Relaxed structures: P6/mmm TiB2(0001) on Fm-3m Ir2P(111)

7 cells of TiB2(0001) on 4 of Ir2P(111), with [1-540] along [10-1]; the film is strained by −2.3% and −2.3% in the plane and +0.6% along its normal. The learned potential PET-MAD placed the film on the substrate, for up to three pairs of terminations. DFT then relaxed up to 6 Å on each side of the interface, with the rest of the substrate held and the rest of the film rigid, and the same atoms of each slab alone.

The interface (56 B, 32 Ir, 16 P and 28 Ti atoms), relaxed in r2SCAN+rVV10:
132
Lattice="7.822 0 0 -3.911 6.774 0 0 0 38.4" pbc="T T F"
Ir 0.003 2.253 7.065
Ir 3.914 2.253 7.065
Ir -1.952 5.641 7.065
Ir 1.959 5.641 7.065
P -1.952 3.384 7.724
P 1.959 3.384 7.724
P -3.907 6.771 7.724
P 0.004 6.771 7.724
Ir 1.959 1.127 8.625
Ir 5.87 1.127 8.625
Ir 0.003 4.514 8.625
Ir 3.914 4.514 8.625
Ir -1.954 3.386 10.166
Ir 1.957 3.386 10.166
Ir -3.91 6.773 10.166
Ir 0.001 6.773 10.166
P 1.956 1.13 10.985
P 5.867 1.13 10.985
P 0.001 4.517 10.985
P 3.911 4.517 10.985
Ir 0 2.258 11.775
Ir 3.911 2.258 11.775
Ir -1.956 5.645 11.775
Ir 1.956 5.645 11.775
Ir 1.956 1.129 13.367
Ir 5.87 1.122 13.381
Ir 0.006 4.522 13.381
Ir 3.903 4.517 13.381
P -0.008 2.266 14.174
P 3.923 2.261 14.175
P -1.957 5.634 14.174
P 1.957 5.646 14.168
Ir 0.024 0.01 14.986
Ir 3.895 0.012 14.986
Ir -1.954 3.386 15.007
Ir 1.955 3.363 14.986
Ir 1.956 5.647 16.537
Ir -0.034 2.255 16.587
Ir 3.925 2.289 16.587
Ir -1.934 5.621 16.588
P 3.947 0.036 17.369
P 1.909 3.4 17.37
P 3.924 6.728 17.369
P -1.953 3.389 17.526
Ir 1.955 1.131 18.039
Ir 5.9 1.096 18.131
Ir 3.864 4.506 18.128
Ir 0.016 4.564 18.132
Ti 7.023 0.14 20.171
Ti 4.727 2.13 20.155
Ti -0.296 3.033 20.154
Ti 2.472 4.015 20.168
Ti -2.476 5.007 20.154
Ti 0.282 6.016 20.169
Ti 1.957 1.132 20.338
B 5.315 0.493 21.775
B 3.647 0.82 21.799
B 0.265 1.446 21.799
B 6.419 1.773 21.774
B 3.072 2.44 21.799
B 1.38 2.753 21.799
B -1.956 3.39 21.756
B 4.189 3.72 21.773
B 0.829 4.361 21.774
B -0.832 4.677 21.773
B 3.634 5.316 21.773
B 1.955 5.648 21.751
B -1.382 6.285 21.799
B -3.071 6.597 21.798
Ti 6.979 0.163 23.413
Ti 1.956 1.132 23.424
Ti 4.755 2.102 23.414
Ti -0.284 3.071 23.415
Ti 2.515 4.04 23.413
Ti -2.515 4.997 23.414
Ti 0.283 5.967 23.413
B 5.308 0.487 25.039
B 3.631 0.81 25.039
B 0.279 1.455 25.039
B 6.425 1.777 25.039
B 3.073 2.423 25.039
B 1.397 2.745 25.039
B -1.956 3.39 25.039
B 4.19 3.713 25.039
B 0.838 4.358 25.039
B -0.838 4.681 25.039
B 3.632 5.326 25.039
B 1.955 5.648 25.039
B -1.397 6.293 25.039
B -3.073 6.616 25.039
Ti 6.984 0.165 26.657
Ti 1.955 1.132 26.657
Ti 4.749 2.1 26.657
Ti -0.279 3.068 26.657
Ti 2.514 4.035 26.657
Ti -2.514 5.003 26.657
Ti 0.279 5.971 26.657
B 5.308 0.486 28.266
B 3.631 0.809 28.266
B 0.279 1.454 28.266
B 6.425 1.777 28.266
B 3.073 2.422 28.266
B 1.397 2.745 28.266
B -1.956 3.389 28.266
B 4.19 3.712 28.266
B 0.838 4.357 28.266
B -0.838 4.68 28.266
B 3.632 5.325 28.266
B 1.955 5.648 28.266
B -1.397 6.293 28.266
B -3.073 6.615 28.266
Ti 6.982 0.162 29.91
Ti 1.954 1.13 29.91
Ti 4.747 2.098 29.91
Ti -0.281 3.065 29.91
Ti 2.512 4.033 29.91
Ti -2.516 5.001 29.91
Ti 0.278 5.968 29.91
B 5.306 0.484 31.441
B 3.63 0.808 31.442
B 0.277 1.452 31.441
B 6.424 1.776 31.442
B 3.071 2.42 31.441
B 1.395 2.743 31.442
B 5.864 3.387 31.441
B 4.189 3.711 31.442
B 0.836 4.355 31.441
B -0.84 4.679 31.442
B 3.63 5.323 31.441
B 1.954 5.647 31.442
B -1.399 6.29 31.441
B -3.075 6.614 31.442

The strained slab of P6/mmm TiB2(0001) alone (56 B and 28 Ti atoms), relaxed in r2SCAN+rVV10:
84
Lattice="7.822 0 0 -3.911 6.774 0 0 0 25.6" pbc="T T F"
Ti 6.991 0.174 7.195
Ti 1.963 1.142 7.195
Ti 4.756 2.11 7.195
Ti -0.272 3.078 7.195
Ti 2.522 4.045 7.195
Ti -2.507 5.013 7.195
Ti 0.287 5.981 7.195
B 5.315 0.497 8.757
B 3.639 0.82 8.757
B 0.286 1.465 8.757
B 6.433 1.787 8.757
B 3.08 2.433 8.757
B 1.404 2.755 8.757
B -1.949 3.4 8.757
B 4.198 3.722 8.757
B 0.845 4.368 8.757
B -0.831 4.69 8.757
B 3.639 5.335 8.757
B 1.963 5.658 8.757
B -1.39 6.303 8.757
B -3.066 6.626 8.757
Ti 6.991 0.174 10.389
Ti 1.963 1.142 10.389
Ti 4.756 2.11 10.389
Ti -0.272 3.078 10.389
Ti 2.522 4.045 10.389
Ti -2.507 5.013 10.389
Ti 0.287 5.981 10.389
B 5.315 0.497 12.014
B 3.639 0.819 12.014
B 0.287 1.465 12.014
B 6.433 1.787 12.014
B 3.08 2.432 12.014
B 1.404 2.755 12.014
B -1.948 3.4 12.014
B 4.198 3.723 12.014
B 0.845 4.368 12.014
B -0.831 4.69 12.014
B 3.639 5.335 12.014
B 1.963 5.658 12.014
B -1.389 6.303 12.014
B -3.066 6.626 12.014
Ti 6.991 0.174 13.632
Ti 1.963 1.142 13.632
Ti 4.756 2.11 13.632
Ti -0.272 3.078 13.632
Ti 2.522 4.045 13.632
Ti -2.507 5.013 13.632
Ti 0.287 5.981 13.632
B 5.315 0.496 15.241
B 3.639 0.819 15.241
B 0.287 1.464 15.241
B 6.432 1.787 15.241
B 3.08 2.432 15.241
B 1.404 2.754 15.241
B -1.948 3.399 15.241
B 4.198 3.722 15.241
B 0.845 4.367 15.241
B -0.831 4.69 15.241
B 3.639 5.335 15.241
B 1.963 5.657 15.241
B -1.389 6.302 15.241
B -3.066 6.625 15.241
Ti 6.989 0.172 16.884
Ti 1.961 1.14 16.884
Ti 4.755 2.107 16.884
Ti -0.274 3.075 16.884
Ti 2.52 4.043 16.884
Ti -2.509 5.011 16.884
Ti 0.285 5.978 16.884
B 5.313 0.494 18.416
B 3.638 0.818 18.417
B 0.285 1.462 18.416
B 6.431 1.786 18.417
B 3.078 2.429 18.416
B 1.403 2.753 18.417
B -1.95 3.397 18.416
B 4.196 3.721 18.417
B 0.843 4.365 18.416
B -0.832 4.689 18.417
B 3.637 5.332 18.416
B 1.961 5.656 18.417
B -1.391 6.3 18.416
B -3.067 6.624 18.417
